Relaxed surfaces of Ba3SnS5 (I4/mcm)

Miller indices refer to the conventional cell with roughly a = 8.2 Å, c = 13.9 Å. A slab's termination, or an adsorbate's site, needn't be the most stable one. Unless it was free, the lattice is the bulk crystal's, which may come from another functional.

A (101) slab (24 Ba, 40 S and 8 Sn atoms), relaxed in r2SCAN with the first 30 atoms held:
72
Lattice="8.4716 0 0 0 16.7914 0 0 0 30.5165" pbc="T T F"
Ba 7.093 7.7 12.791
Ba 2.858 16.096 12.791
S 5.535 5.07 13.059
S 1.299 13.466 13.059
Ba 0 3.129 13.43
Sn 4.236 3.129 13.43
Sn 0 11.525 13.43
Ba 4.236 11.525 13.43
S 5.535 1.189 13.8
S 1.299 9.585 13.8
Ba 2.858 6.954 14.068
Ba 7.093 15.35 14.068
S 1.299 0.362 15.214
S 5.535 8.758 15.214
S 2.937 3.759 15.302
S 0 6.259 15.258
S 7.173 12.155 15.302
S 4.236 14.654 15.258
Ba 5.614 5.563 16.448
Ba 1.378 13.959 16.448
S 7.173 2.933 16.716
S 2.937 11.329 16.716
Sn 0 0.992 17.087
Ba 4.236 0.992 17.087
Ba 0 9.388 17.087
Sn 4.236 9.388 17.087
S 2.937 7.447 17.457
S 7.173 15.843 17.457
Ba 1.378 4.817 17.726
Ba 5.614 13.213 17.726
S 1.875 4.57 8.191
S 6.389 14.972 8.311
S 8.463 10.974 8.378
Ba 5.807 9.96 8.959
Ba 1.203 1.582 9.243
S 7.182 7.135 9.436
S 3.463 11.979 9.516
S 2.859 15.783 9.517
Sn 0.13 5.226 9.649
Sn 4.587 14.068 9.561
Ba 0.376 13.556 9.766
S 7.097 3.351 9.947
Ba 4.32 5.438 10.144
Ba 1.344 9.206 10.285
Ba 5.772 0.558 10.47
S 4.173 8.341 11.302
S 3.147 2.508 11.402
S 0.016 0.207 11.678
S 1.174 5.806 11.748
S 7.007 10.776 11.737
S 5.322 14.307 11.855
S 7.386 6.606 18.662
S 4.22 3.915 18.839
S 5.7 10.137 18.78
S 3.062 15.107 18.769
S 1.089 1.613 19.114
S 0.063 12.572 19.215
Ba 6.936 3.563 20.047
Ba 2.891 11.707 20.231
Ba 8.387 15.475 20.372
S 5.61 0.771 20.57
Ba 3.859 7.357 20.75
Sn 4.106 15.687 20.867
S 1.377 5.13 21
Sn 8.12 6.845 20.955
S 0.773 8.934 21
S 5.526 13.778 21.081
Ba 3.032 2.539 21.274
Ba 6.901 10.953 21.558
S 4.244 9.939 22.139
S 6.318 5.941 22.205
S 2.36 16.343 22.325

A (101) slab (24 Ba, 40 S and 8 Sn atoms), relaxed in r2SCAN with the first 30 atoms held:
72
Lattice="9.4037 0 0 -1.7719 15.127 0 0 0 30.5165" pbc="T T F"
Ba 1.908 5.325 12.791
Ba 5.724 12.889 12.791
S 5.849 0.338 13.059
S 0.261 7.902 13.059
Sn 4.702 2.372 13.43
Ba 6.61 6.154 13.43
Sn -0.886 9.936 13.43
Ba 1.022 13.717 13.43
S 2.384 2.087 13.8
S 6.2 9.65 13.8
Ba 8.737 1.88 14.068
Ba 3.15 9.443 14.068
S 3.554 6.24 15.214
S 7.37 13.804 15.214
S 5.849 3.248 15.302
S 0 4.744 15.258
S 0.261 10.812 15.302
S 3.816 12.308 15.258
Ba 6.254 0.045 16.448
Ba 0.666 7.609 16.448
S 7.019 7.402 16.716
S 1.432 14.966 16.716
Ba 2.794 3.335 17.087
Sn 4.702 7.117 17.087
Ba 6.61 10.898 17.087
Sn -0.886 14.68 17.087
S 9.142 1.587 17.457
S 3.554 9.15 17.457
Ba 7.496 4.163 17.726
Ba 1.908 11.727 17.726
S 1.861 11.36 8.127
S 7.025 3.761 8.188
S 7.795 10.065 8.316
Ba -0.896 12.82 8.844
Ba 4.632 5.77 9.21
S 1.4 5.238 9.315
S 5.332 13.186 9.514
Sn 8.43 4.965 9.663
Sn 2.984 12.713 9.668
Ba 0.689 8.94 9.874
S 1.86 14.841 9.93
Ba 6.733 1.205 10.152
S 7.283 6.961 10.335
Ba 5.699 9.863 10.327
Ba 1.821 2.097 10.525
S 3.734 7.623 11.384
S 9.389 0.011 11.471
S 4.636 3.708 11.457
S 8.569 3.693 11.71
S -0.872 11.535 11.692
S 2.967 11.56 11.795
S 0.849 5.492 18.722
S 4.688 5.517 18.824
S 4.651 13.359 18.806
S 5.602 1.915 19.045
S 0.081 9.429 19.132
S -0.82 13.344 19.059
Ba 1.995 14.955 19.992
Ba 7.521 7.189 20.189
S 5.936 10.091 20.182
Ba 8.258 0.72 20.365
S 1.956 2.212 20.587
Ba 3.126 8.112 20.642
Sn 0.832 4.34 20.849
Sn 4.789 12.087 20.854
S 7.888 3.866 21.002
S 2.416 11.814 21.202
Ba -0.816 11.282 21.307
Ba 4.712 4.232 21.673
S 5.425 6.988 22.2
S 6.195 13.291 22.328
S 1.954 5.692 22.39

A (100) slab (18 Ba, 30 S and 6 Sn atoms), relaxed in r2SCAN with the first 18 atoms held:
54
Lattice="8.4716 0 0 0 14.4977 0 0 0 27.0279" pbc="T T F"
Ba 7.093 0 12.136
Ba 1.378 7.249 12.136
S 1.299 2.136 12.215
S 7.173 5.113 12.215
S 7.173 9.385 12.215
S 1.299 12.362 12.215
S 4.236 0 13.514
Sn 0 3.624 13.514
Ba 4.236 3.624 13.514
S 4.236 7.249 13.514
Sn 0 10.873 13.514
Ba 4.236 10.873 13.514
S 7.173 2.136 14.813
S 1.299 5.113 14.813
S 1.299 9.385 14.813
S 7.173 12.362 14.813
Ba 1.378 0 14.892
Ba 7.093 7.249 14.892
S 2.792 2.121 8.026
S 5.68 5.128 8.026
S 5.68 9.37 8.026
S 2.792 12.377 8.026
Ba 5.616 0 8.113
Ba 2.856 7.249 8.113
Sn 4.236 3.624 9.134
Sn 4.236 10.873 9.134
S 8.289 0 9.231
S 0.182 7.249 9.231
Ba 0 3.624 9.512
Ba 0 10.873 9.512
Ba 2.758 0 10.549
S 5.51 2.119 10.523
S 2.962 5.13 10.523
Ba 5.713 7.249 10.549
S 2.962 9.368 10.523
S 5.51 12.378 10.523
Ba 5.713 0 16.479
S 2.962 2.119 16.505
S 5.51 5.13 16.505
Ba 2.758 7.249 16.479
S 5.51 9.368 16.505
S 2.962 12.378 16.505
Ba 0 3.624 17.516
Ba 0 10.873 17.516
S 0.182 0 17.797
S 8.289 7.249 17.797
Sn 4.236 3.624 17.894
Sn 4.236 10.873 17.894
Ba 2.856 0 18.915
Ba 5.616 7.249 18.915
S 5.68 2.121 19.002
S 2.792 5.128 19.002
S 2.792 9.37 19.002
S 5.68 12.377 19.002

A (114) slab (24 Ba, 40 S and 8 Sn atoms), relaxed in r2SCAN with the first 30 atoms held:
72
Lattice="11.9806 0 0 5.9903 14.0029 0 0 0 28.204" pbc="T T F"
S 14.976 8.992 11.877
Ba 8.985 4.648 12.01
S 1.158 0.084 12.275
S 4.832 0.084 12.275
S 5.99 3.752 12.551
S 11.981 3.752 12.551
Ba 5.99 10.754 12.551
Ba 11.981 10.754 12.551
S 7.148 7.421 12.828
S 10.822 7.421 12.828
Ba 2.995 2.857 13.093
S 14.976 12.515 13.225
S 2.995 5.849 13.779
Ba 7.036 1.19 14.102
Ba 10.934 1.19 14.102
Sn 8.985 8.191 14.102
Sn 14.976 8.191 14.102
S 8.985 10.534 14.425
S 8.985 3.867 14.978
Ba 8.985 13.525 15.111
S 4.832 8.962 15.376
S 13.139 8.962 15.376
Ba 5.99 5.629 15.652
Ba 11.981 5.629 15.652
S 5.99 12.63 15.652
S 11.981 12.63 15.652
S 1.158 2.296 15.929
S 4.832 2.296 15.929
Ba 14.976 11.735 16.194
S 8.985 7.39 16.326
S 4.592 7.491 8.217
Sn 9.029 3.576 8.28
Ba 10.772 11.427 8.3
S 3.16 0.174 8.769
Ba 15.05 9.944 8.958
S 7.271 4.92 9.237
S 10.792 4.966 9.205
S 5.976 8.727 9.232
S 11.907 8.894 9.252
S 13.102 12.566 9.716
Ba 9.019 7.765 9.82
S 16.933 12.333 9.835
Ba 5.601 2.187 9.94
Ba 12.396 2.184 9.928
S 2.977 3.865 10.152
S 9.032 10.887 10.785
Ba 13.046 6.244 10.911
Sn 15.068 13.261 10.915
Ba 4.957 6.212 10.962
Sn 8.969 13.282 10.953
S 9.043 1.65 11.112
S 8.927 0.73 17.092
Ba 7.024 10.171 17.242
Sn 3.011 3.101 17.251
Sn 8.893 3.122 17.289
Ba 10.915 10.139 17.293
S 2.949 5.496 17.419
S 9.004 12.518 18.052
Ba 0.389 0.193 18.264
Ba 5.575 0.196 18.276
S 7.028 4.05 18.369
Ba 14.943 8.618 18.384
S 10.86 3.817 18.488
S 12.054 7.488 18.952
S 6.005 7.656 18.971
S 13.17 11.417 18.999
S 16.69 11.463 18.967
Ba 8.912 6.439 19.246
S 2.83 2.206 19.435
Ba 13.19 4.955 19.904
Sn 14.932 12.807 19.924
S 7.388 8.891 19.987

A (111) slab (24 Ba, 40 S and 8 Sn atoms), relaxed in r2SCAN with the first 24 atoms held:
72
Lattice="11.9806 0 0 -5.9903 15.6865 0 0 0 26.8726" pbc="T T F"
S 2.995 9.116 11.798
S 0 6.699 12.052
S 5.99 6.699 12.052
Ba -4.944 14.543 12.052
Ba -1.046 14.543 12.052
S 8.985 4.283 12.307
S 7.148 0.83 12.868
S 10.822 0.83 12.868
S -2.995 11.867 12.934
Ba 2.995 6.3 13.019
Sn 2.995 2.206 13.436
Sn 8.985 2.206 13.436
Ba 0 10.049 13.436
Ba 5.99 10.049 13.436
S -2.995 8.231 13.938
Ba 2.995 13.798 13.854
S 1.158 3.582 14.005
S 4.832 3.582 14.005
S 2.995 0.129 14.566
Ba -1.046 5.556 14.82
Ba 7.036 5.556 14.82
S 0 13.399 14.82
S 5.99 13.399 14.82
S 2.995 10.983 15.075
Ba 3.076 0.348 8.434
Sn 9.154 4.326 8.386
S 3.4 10.395 8.358
S 10.199 2.271 8.536
S 7.015 5.223 8.516
S -1.21 6 8.519
Ba 6.028 12.36 8.577
S 6.011 15.29 9.037
S 5.883 0.64 9.421
Ba 5.029 7.632 9.486
Ba 1.114 7.761 9.486
S -3.022 13.227 9.53
S 2.99 5.33 9.941
Ba 2.848 15.56 10.039
S 7.224 9.81 10.063
S -0.996 9.737 10.404
Sn 2.999 11.173 10.582
Sn -2.85 11.133 10.667
Ba 5.598 3.487 10.805
Ba 0.235 3.801 10.808
Ba 9.007 7.208 10.973
S 2.738 1.558 11.165
S 1.297 12.722 11.161
S 4.848 12.468 11.421
S 1.142 7.63 15.452
S 9.243 2.854 15.708
S 4.693 7.377 15.711
Ba -3.017 12.891 15.899
Ba 11.746 0.61 16.064
Ba 6.382 0.925 16.067
Sn -3.14 8.965 16.205
Sn 2.992 8.926 16.291
S 6.987 10.361 16.469
Ba 3.142 4.539 16.833
S -1.234 10.289 16.81
S 3 14.768 16.932
S 9.013 6.872 17.343
Ba 4.876 12.337 17.387
Ba 0.961 12.466 17.386
S 6.098 3.772 17.451
S -0.02 4.808 17.836
S 1.782 2.141 18.337
Ba -0.038 7.739 18.295
Ba 8.904 4.064 18.438
S -4.78 14.098 18.353
S -1.025 14.876 18.357
Sn 2.827 0.086 18.487
S 2.59 9.704 18.514
